Relaxed structures: amorphous Ge20Sb12Se68

A learned potential made each cell by melting and quenching, and DFT then relaxed it at 0 K.

A cell of the glass, with its volume free (Ge20Sb12Se68), relaxed in r2SCAN+rVV10:
100
Lattice="14.5904 0 0 0 14.5904 0 0 0 14.5904" pbc="T T T"
Se 0.181 6.046 0.301
Se 7.555 0.008 0.756
Se 12.377 3.161 0.81
Sb 3.084 4.812 0.788
Se 6.036 7.546 0.794
Se 8.576 3.778 0.965
Se 11.108 6.556 0.981
Se 3.732 11.611 1.019
Se 13.281 13.812 1.034
Se 9.121 9.809 1.263
Se 5.249 3.502 1.384
Se 11.902 12.08 1.693
Se 1.651 2.957 1.918
Ge 10.655 4.428 1.868
Ge 8.45 1.724 2.115
Se 7.864 13.061 2.503
Se 2.44 10.348 2.574
Se 10.664 1.058 2.746
Se 3.116 6.584 2.759
Ge 10.215 13.331 2.917
Sb 3.836 2.018 2.974
Se 7.712 9.645 3.139
Sb 8.863 7.354 3.702
Se 12.047 8.751 3.98
Se 7.21 1.922 4.142
Se 14.568 4.837 4.073
Se 6.799 5.842 4.087
Se 10.481 4.367 4.28
Ge 2.322 5.193 4.489
Ge 3.755 10.432 4.531
Se 5.068 12.397 4.466
Se 14.33 8.939 4.63
Ge 8.135 4.033 4.79
Sb 13.619 14.428 4.782
Se 1.292 1.162 5.034
Se 3.856 3.534 5.128
Se 10.587 12.745 5.181
Se 5.229 8.707 5.325
Ge 14.434 6.708 5.535
Sb 10.1 0.535 6.249
Se 9.116 8.122 6.248
Ge 11.462 8.49 6.248
Se 2.101 10.237 6.218
Se 12.505 1.521 6.373
Sb 6.59 11.423 6.374
Sb 2.261 13.718 6.353
Se 14.414 12.699 6.496
Se 1.971 6.37 6.57
Se 8 3.702 7.107
Se 12.594 6.542 7.052
Se 7.06 13.909 7.203
Se 11.98 10.499 7.429
Sb 3.893 8.925 7.62
Se 2.589 0.97 8.151
Sb 9.149 5.891 8.299
Se 4.953 11.202 8.365
Se 4.832 4.134 8.613
Se 6.918 7.352 8.58
Se 10.578 14.07 8.638
Ge 8.443 13.175 8.956
Se 10.944 3.254 9.152
Se 8.383 10.682 9.278
Ge 10.792 10.055 9.415
Se 0.88 10.135 9.462
Se 4.081 14.567 9.738
Ge 6.019 5.679 9.971
Se 3.13 3.671 10.143
Se 10.745 7.876 10.073
Sb 13.948 8 10.082
Se 0.007 13.612 10.238
Sb 8.474 2.215 10.291
Se 8.228 4.846 10.664
Se 1.233 6.384 11.01
Se 11.618 11.654 11.023
Se 7.473 13.621 11.104
Ge 4.178 1.836 11.239
Ge 1.109 11.745 11.183
Ge 11.734 3.019 11.349
Se 14.052 2.54 11.7
Ge 8.105 11.42 11.692
Se 3.461 11.736 11.727
Se 4.829 6.583 11.788
Se 11.876 5.307 12.021
Se 6.303 2.263 12.152
Ge 14.32 0.251 12.265
Se 9.999 1.729 12.353
Se 13.334 8.59 12.537
Se 8.591 7.458 12.699
Se 10.174 10.969 12.743
Ge 0.732 7.436 13.047
Se 6.402 10.644 13.087
Se 2.705 2.08 13.161
Sb 6.679 5.832 13.475
Se 0.349 11.533 13.455
Se 12.346 14.204 13.468
Se 1.684 0.023 13.62
Ge 2.583 10.753 13.697
Se 2.701 8.407 13.991
Ge 12.625 5.235 14.263
Ge 7.59 8.888 14.25

A cell of the glass, with its volume free (Ge20Sb12Se68), relaxed in r2SCAN+rVV10:
100
Lattice="14.5973 0 0 0 14.5973 0 0 0 14.5973" pbc="T T T"
Ge 8.315 4.12 0.315
Se 6.32 5.455 0.425
Se 11.543 2 0.595
Se 8.574 8.15 0.616
Se 10.229 9.811 0.581
Se 7.652 1.844 0.693
Se 10.42 13.311 0.698
Se 1.205 8.725 0.79
Ge 8.752 11.66 0.81
Se 4.093 13.056 0.813
Se 4.893 9.23 1.23
Se 0.661 1.36 1.287
Sb 1.071 11.29 1.467
Ge 1.964 3.29 1.566
Se 4.217 2.504 1.777
Se 9.92 4.88 1.833
Se 12.48 6.962 2.108
Ge 5.244 11.416 2.133
Ge 5.381 4.486 2.407
Ge 14.219 8.532 2.512
Se 13.461 10.773 2.752
Se 7.501 11.857 2.803
Ge 11.456 1.197 2.884
Se 12.891 13.979 3.273
Sb 8.293 6.225 3.387
Se 4.147 6.172 3.53
Se 1.003 4.195 3.562
Se 9.317 0.632 3.746
Sb 0.126 1.156 3.899
Se 10.488 9.41 3.911
Se 7.054 3.982 4.024
Se 12.194 3.069 4.077
Se 4.195 11.066 4.235
Ge 11.672 7.396 4.305
Se 1.691 13.591 4.251
Se 0.75 7.735 4.426
Ge 2.95 4.554 4.851
Se 3.968 2.426 5.181
Sb 9.585 2.681 5.264
Se 10.087 5.917 5.28
Se 7.34 9.061 5.5
Sb 4.634 13.375 5.475
Se 13.458 7.545 5.867
Ge 9.564 9.681 6.076
Se 7.355 1.399 6.587
Se 12.458 11.365 6.604
Se 10.051 11.943 6.605
Se 0.698 10.548 6.674
Sb 0.887 13.356 6.725
Se 11.435 1.306 6.768
Se 1.956 5.308 6.844
Se 6.776 12.745 7.001
Se 0.812 1.75 7.094
Ge 5.428 2.684 7.055
Se 4.015 8.278 7.096
Se 5.952 4.947 7.556
Ge 6.245 8.979 7.58
Se 3.297 12.899 7.587
Se 10.576 8.265 7.704
Ge 3.876 6.055 7.99
Ge 13.401 2.157 8.111
Ge 11.946 10.039 8.512
Se 6.119 11.143 8.58
Se 13.141 4.457 8.705
Se 4.266 1.562 8.796
Sb 10.32 0.617 9.048
Ge 0.727 10.372 8.992
Se 7.189 7.486 9.143
Se 9.509 3.069 9.47
Se 13.653 8.829 9.647
Sb 6.371 0.506 9.844
Se 12.772 0.697 9.891
Se 2.905 9.903 9.928
Se 10.595 11.455 9.909
Se 0.052 12.507 9.927
Se 3.126 6.081 10.277
Se 2.173 3.961 10.489
Ge 14.406 4.407 10.745
Sb 7.816 9.332 10.876
Se 5.26 13.18 11.257
Se 2.188 0.266 11.539
Ge 8.629 2.602 11.596
Se 6.284 2.397 11.715
Se 10.071 8.296 11.665
Se 14.088 6.402 11.998
Se 10.938 10.466 12.031
Se 9.544 0.451 12.169
Se 2.398 10.178 12.179
Sb 1.254 12.503 12.176
Se 13.658 2.794 12.326
Se 5.987 8.116 12.331
Se 9.384 4.464 12.832
Se 3.219 1.168 13.373
Sb 5.538 14.396 13.533
Se 7.289 11.467 13.562
Sb 13.952 4.751 14.014
Se 14.208 12.363 14.106
Ge 6.648 9.26 14.255
Se 1.947 4.804 14.371
Ge 9.655 0.813 14.505

A cell of the glass, with its volume free (Ge20Sb12Se68), relaxed in r2SCAN+rVV10:
100
Lattice="14.5294 0 0 0 14.5294 0 0 0 14.5294" pbc="T T T"
Se 10.047 10.887 0.059
Se 13.631 1.258 0.497
Se 6.266 9.766 0.484
Se 11.977 5.366 0.665
Se 8.031 5.408 1.039
Sb 8.651 8.879 0.987
Ge 11.304 1.537 1.056
Se 5.385 2.278 1.205
Se 4.031 5.849 1.183
Se 14.27 11.75 1.238
Sb 14.488 5.324 1.314
Se 10.805 13.773 1.445
Ge 13.141 13.798 1.736
Ge 5.946 4.543 1.828
Se 0.623 7.828 1.881
Se 5.576 13.007 2.031
Se 7.886 13.134 2.425
Ge 11.314 6.212 2.745
Sb 5.939 10.423 2.947
Se 11.521 8.575 2.995
Se 3.394 9.52 3.018
Ge 4.21 7.229 3.114
Se 9.023 5.75 3.226
Se 2.648 12.751 3.24
Se 11.409 2.465 3.264
Ge 4.684 2.41 3.449
Ge 0.341 12.096 3.497
Se 2.376 2.699 3.696
Ge 13.796 8.424 3.709
Se 9.16 2.347 3.892
Se 6.313 7.657 3.979
Se 13.647 14.02 4.048
Se 5.979 4.234 4.206
Se 12.858 5.122 4.266
Se 5.32 0.338 4.646
Se 8.346 12.881 4.747
Se 2.848 6.477 4.943
Se 14.515 10.298 4.992
Ge 3.234 13.675 5.303
Ge 9.137 0.521 5.449
Se 13.641 6.929 5.548
Sb 3.636 8.681 5.941
Ge 2.379 2.555 6.078
Sb 9.941 6.827 6.116
Se 8.374 8.903 6.236
Se 11.244 0.473 6.495
Se 4.489 12.17 6.628
Se 1.706 0.331 6.668
Se 0.857 4.177 6.745
Ge 5.668 1.116 6.926
Se 8.106 5.161 6.899
Se 7.914 1.657 7.219
Se 4.395 3.098 7.252
Sb 6.621 7.252 7.339
Se 11.455 11.013 7.46
Se 1.61 8.74 7.613
Se 11.904 4.166 8.005
Ge 11.074 13.19 8.073
Se 10.926 7.749 8.33
Se 5.036 13.766 8.303
Sb 13.994 2.654 8.374
Se 8.845 13.059 8.92
Se 4.883 9.788 9.233
Sb 9.165 10.461 9.31
Ge 12.11 6.041 9.43
Se 3.534 6.107 9.381
Ge 2.975 8.438 9.54
Se 2.002 12.625 9.464
Se 12.808 14.045 9.486
Se 7.627 7.137 9.745
Se 14.209 6.964 10.074
Sb 14.103 11.806 10.071
Se 9.636 2.14 10.239
Se 0.279 3.628 10.609
Sb 7.569 0.655 10.73
Se 11.292 10.147 10.808
Se 6.755 4.315 10.884
Ge 6.325 8.764 10.89
Sb 3.571 1.927 11.187
Ge 4.736 5.544 11.384
Se 0.971 1.571 11.521
Se 1.761 9.192 11.508
Se 11.298 5.601 11.626
Se 7.475 10.664 11.563
Ge 2.342 12.67 11.793
Sb 11.398 1.485 12.012
Se 10.569 13.548 12.177
Ge 13.278 6.779 12.296
Se 6.389 2.452 12.353
Se 3.318 10.585 12.545
Se 0.051 12.677 12.485
Se 5.206 7.539 12.619
Se 3.408 4.109 12.721
Se 3.875 14.279 12.687
Se 8.368 13.858 12.835
Ge 10.763 9.35 12.957
Se 0.526 5.59 13.319
Se 9.219 7.579 13.336
Se 13.001 8.749 13.551
Se 9.966 2.525 13.961

A cell of the glass, with its volume free (Ge20Sb12Se68), relaxed in r2SCAN+rVV10:
100
Lattice="14.4553 0 0 0 14.4553 0 0 0 14.4553" pbc="T T T"
Se 8.723 5.144 0.112
Se 1.718 7.073 0.066
Se 11.619 1.921 0.428
Ge 3.133 0.68 0.495
Sb 13.841 10.453 0.482
Se 3.667 3.017 0.913
Se 12.647 12.749 0.936
Se 11.604 9.252 1.011
Se 5.356 5.944 1.071
Se 3.839 10.229 1.054
Se 4.985 13.746 1.143
Ge 10.655 11.418 1.312
Se 1.091 14.345 1.393
Se 11.909 5.882 1.53
Ge 2.65 8.287 1.837
Se 7.503 2.176 1.896
Se 0.277 3.561 2.243
Se 8.581 7.854 2.482
Sb 12.162 3.366 2.565
Ge 5.751 0.842 2.774
Se 4.283 7.012 2.93
Se 0.239 10.799 2.923
Se 6.356 10.571 3.087
Ge 10.487 6.639 3.247
Se 3.916 2.214 3.357
Se 0.882 8.599 3.414
Sb 0.845 1.386 3.562
Se 12.677 0.547 3.729
Se 10.137 11.589 3.65
Ge 8.508 9.871 3.818
Se 3.217 12.03 4.182
Se 9.39 4.803 4.313
Se 6.754 14.198 4.616
Se 11.799 8.03 4.665
Ge 5.56 12.124 4.726
Se 1.956 4.356 5.308
Se 13.085 4.806 5.43
Se 5.697 4.879 5.474
Se 3.981 8.083 5.846
Se 8.145 9.038 6.02
Ge 12.405 0.765 6.093
Ge 10.895 4.332 6.084
Se 2.21 11.76 6.317
Ge 10.306 8.247 6.463
Ge 3.828 4.022 6.69
Se 7.114 3.568 6.805
Se 10.576 2.155 6.916
Sb 13.519 10.22 6.898
Se 11.652 13.15 6.902
Se 3.702 1.664 7.05
Ge 3.836 10.144 7.043
Se 5.842 11.431 6.958
Se 0.03 1.27 7.084
Sb 0.247 3.895 7.291
Se 0.245 7.934 7.418
Se 7.239 0.229 7.701
Se 10.172 6.077 7.735
Ge 4.391 7.225 8.023
Se 11.255 9.58 8.153
Ge 7.895 5.182 8.327
Se 6.736 7.238 8.602
Ge 5.157 0.797 8.758
Se 3.525 5.139 8.761
Se 0.028 11.277 9.05
Se 3.705 9.188 9.222
Se 3.762 13.394 9.387
Sb 12.912 13.378 9.411
Se 8.503 14.414 9.648
Se 12.659 5.281 9.709
Sb 13.669 7.743 9.778
Se 9.052 4.024 10.055
Se 1.108 2.693 10.419
Se 5.577 2.372 10.492
Ge 7.917 2.004 10.668
Se 11 12.125 10.716
Se 1.347 6.675 10.888
Se 6.69 10.853 10.94
Ge 0.055 4.718 11.103
Se 12.064 1.825 11.171
Se 8.433 7.526 11.313
Ge 4.002 12.97 11.716
Se 4.476 7.599 11.862
Se 2.607 11.047 11.977
Ge 6.553 8.74 12.125
Se 14.121 13.387 12.082
Sb 14.342 1.52 12.507
Se 3.073 0.552 12.567
Se 6.161 12.408 12.601
Se 8.748 1.578 12.837
Se 3.415 4.084 12.821
Sb 11.381 13.608 12.817
Sb 11.257 3.619 12.936
Se 13.762 4.564 13.332
Se 6.755 4.679 13.295
Ge 3.798 6.196 13.734
Sb 9.268 7.632 13.78
Sb 6.376 2.177 14.009
Se 9.261 12.201 14.113
Se 2.36 11.557 14.261
Se 7.142 9.001 14.372

A cell of the glass, with its volume free (Ge20Sb12Se68), relaxed in r2SCAN+rVV10:
100
Lattice="14.5929 0 0 0 14.5929 0 0 0 14.5929" pbc="T T T"
Se 9.066 2.743 0.006
Se 0.339 8.096 0.231
Ge 11.364 2.125 0.271
Sb 1.856 4.533 0.445
Se 1.263 11.648 0.37
Se 0.506 0.762 0.983
Ge 2.233 13.725 0.983
Ge 9.143 4.787 1.14
Se 6.938 5.596 1.148
Se 3.711 2.897 1.232
Se 11.277 14.546 1.168
Se 12.418 3.466 1.907
Ge 11.32 8.623 2.016
Se 4.143 8.023 2.228
Ge 0.239 7.388 2.476
Se 5.53 13.953 2.576
Se 9.099 8.42 2.794
Se 12.111 10.776 2.784
Se 1.499 5.441 2.922
Se 12.565 6.822 2.97
Se 10.117 11.963 3.008
Se 3.263 13.247 3.1
Se 9.638 4.723 3.447
Sb 14.183 0.726 3.452
Ge 7.299 5.248 3.498
Se 0.198 12.777 3.742
Se 0.665 9.239 3.904
Sb 3.232 9.371 4.231
Se 6.39 3.314 4.523
Se 1.715 1.662 4.575
Se 4.2 4.148 4.607
Se 6.569 7.179 4.652
Ge 6.301 13.485 4.778
Se 9.726 8.74 5.04
Ge 9.169 11.042 5.025
Se 6.783 11.136 4.986
Se 8.266 0.118 5.233
Se 12.96 3.447 5.377
Ge 4.839 6.08 5.838
Sb 0.881 3.649 6.011
Se 2.973 7.467 6.084
Ge 14.34 12.739 6.081
Se 4.445 14.183 6.085
Se 12.972 0.012 6.644
Se 13.514 10.579 6.635
Se 10.169 11.822 7.014
Se 9.689 4.551 7.116
Ge 12.055 4.523 7.268
Se 13.161 6.598 7.415
Ge 8.766 13.694 7.354
Se 1.547 13.221 7.594
Se 5.917 5.42 7.853
Ge 5.419 14.547 8.224
Ge 0.074 0.366 8.307
Se 0.971 2.555 8.397
Se 10.062 0.679 8.516
Se 6.465 2.027 8.482
Se 6.967 12.79 8.619
Se 12.886 11.272 8.783
Se 4.581 8.988 8.852
Se 0.863 8.647 9.039
Se 12.248 3.365 9.347
Ge 4.665 6.636 9.412
Ge 10.111 4.409 9.483
Se 7.758 9.518 9.594
Se 2.583 5.578 9.72
Sb 12.554 7.58 9.773
Se 3.766 14.487 9.925
Sb 0.563 11.037 10.072
Sb 4.111 2.499 10.332
Se 10.201 6.615 10.331
Sb 8.281 0.946 10.421
Se 13.664 0.103 10.476
Se 9.748 10.14 10.721
Se 8.594 3.491 10.98
Se 4.414 9.795 11.06
Sb 1.472 7.403 11.232
Se 13.913 5.914 11.322
Se 6.021 6.369 11.344
Ge 6.501 8.675 11.445
Se 0.861 13.889 11.837
Se 10.637 0.158 11.981
Se 13.731 10.244 12.117
Se 2.086 2.638 12.251
Se 7.221 12.734 12.306
Se 5.727 2.434 12.414
Ge 8.68 10.859 12.68
Se 12.599 2.794 12.957
Sb 13.906 12.501 13.444
Se 7.424 9.024 13.569
Ge 3.788 1.897 13.676
Se 3.547 6.102 13.821
Ge 9.966 13.764 13.937
Se 3.882 14.117 13.928
Se 10.541 5.958 14.026
Se 10.47 11.408 14.086
Se 11.106 8.271 14.224
Sb 13.097 4.901 14.405
Se 7.627 13.778 14.374
Sb 2.938 8.506 14.568

A cell of the glass, with its volume free (Ge20Sb12Se68), relaxed in r2SCAN+rVV10:
100
Lattice="14.5924 0 0 0 14.5924 0 0 0 14.5924" pbc="T T T"
Se 3.842 7.007 0.076
Se 14.074 10.191 0.515
Ge 12.166 11.661 0.543
Sb 1.289 4.316 0.606
Se 3.547 11.019 0.998
Se 8.366 13.427 1.03
Ge 3.723 13.407 1.136
Se 13.985 2.611 1.337
Se 1.703 14.508 1.252
Se 14.58 6.417 1.396
Se 10.435 10.207 1.357
Se 12.698 13.744 1.471
Se 6.855 2.217 2.146
Sb 11.317 4.453 2.188
Ge 9.108 11.752 2.558
Ge 7.293 0.009 2.745
Se 10.721 2.011 2.733
Se 8.925 5.288 2.737
Sb 0.144 12.595 2.657
Se 7.242 10.306 3.095
Se 5.005 13.771 3.284
Se 2.909 4.722 3.726
Ge 14.329 6.103 3.728
Se 12.462 7.6 3.828
Sb 8.601 2.98 3.936
Se 12.547 11.272 4.204
Ge 5.63 11.592 4.228
Se 3.576 10.421 4.261
Se 2.373 2.54 4.446
Se 13.45 3.972 4.424
Se 10.295 12.722 4.364
Se 0.669 13.932 4.743
Se 8.21 14.245 4.859
Se 1.735 6.406 4.962
Se 5.903 6.505 5.18
Se 8.179 6.683 5.73
Se 11.437 7.026 5.87
Sb 13.588 12.489 6.241
Se 11.86 14.49 6.247
Se 6.03 2.721 6.286
Se 0.164 8.958 6.266
Ge 12.473 4.832 6.422
Ge 3.663 2.466 6.469
Ge 3.973 10.546 6.64
Se 5.962 11.852 6.554
Se 10.681 3.299 6.815
Ge 5.435 4.946 6.947
Se 11.128 10.3 7.098
Se 3.871 8.288 7.382
Se 3.213 0.334 7.451
Se 14.358 1.919 7.671
Se 3.22 4.454 7.684
Sb 12.996 8.083 8.021
Se 13.924 5.516 8.082
Ge 8.018 7.185 8.068
Ge 1.739 9.063 8.067
Se 2.307 11.415 8.097
Sb 12.249 0.754 8.636
Ge 10.137 4.125 9.005
Se 6.286 5.85 8.955
Se 10.096 6.484 9.02
Se 7.695 9.343 8.983
Ge 9.898 10.332 9.028
Se 13.412 13.201 9.492
Ge 2.62 1.048 9.622
Se 0.825 2.607 9.642
Se 8.298 2.788 9.623
Se 9.427 12.608 9.567
Se 0.791 7.865 9.814
Se 5.64 12.21 10.544
Se 11.806 3.663 10.577
Se 4.454 2.054 10.779
Se 10.984 9.037 10.81
Se 4.499 8.7 11.067
Se 2.449 13.766 11.088
Sb 10.341 1.467 11.248
Se 0.222 10.81 11.166
Se 3.067 5.456 11.442
Ge 7.863 12.537 11.36
Sb 14.446 13.341 11.854
Ge 12.653 10.215 11.958
Sb 7.083 3.229 12.2
Ge 4.899 10.702 12.231
Se 7.904 0.108 12.294
Se 6.95 5.803 12.467
Sb 2.485 7.824 12.453
Se 8.357 10.636 12.702
Se 0.131 4.394 12.812
Se 11.664 12.206 12.846
Se 12.446 1 12.961
Sb 3.322 1.343 13.029
Ge 4.678 5.419 13.174
Se 2.778 11.097 13.366
Se 9.38 2.57 13.601
Se 12.935 8.646 13.732
Ge 13.03 3.071 13.79
Se 10.903 4.393 13.956
Se 6.425 10.679 14.046
Se 5.106 14.275 14.013
Se 4.953 3.29 14.217
